Relaxed crystal structures

NH4VCl4 (I41/a), relaxed in r2SCAN+U+rVV10:
{"group": "I4_1/a", "origin": 2, "cell": {"a": 6.834, "c": 15.082}, "sites": [["N", "4a", 0, 0.25, 0.125], ["H", "16f", 0.037, 0.1338, 0.1646], ["V", "4b", 0, 0.25, 0.625], ["Cl", "16f", 0.147, 0.4841, 0.7054]]}

KVHCl2 (Cmcm), relaxed in r2SCAN+U+rVV10:
{"group": "Cmcm", "cell": {"a": 6.906, "b": 10.934, "c": 5.48}, "sites": [["K", "4c", 0, 0.3524, 0.75], ["V", "4a", 0, 0, 0], ["H", "4c", 0, 0.1138, 0.25], ["Cl", "8g", 0.2476, 0.8895, 0.25]]}
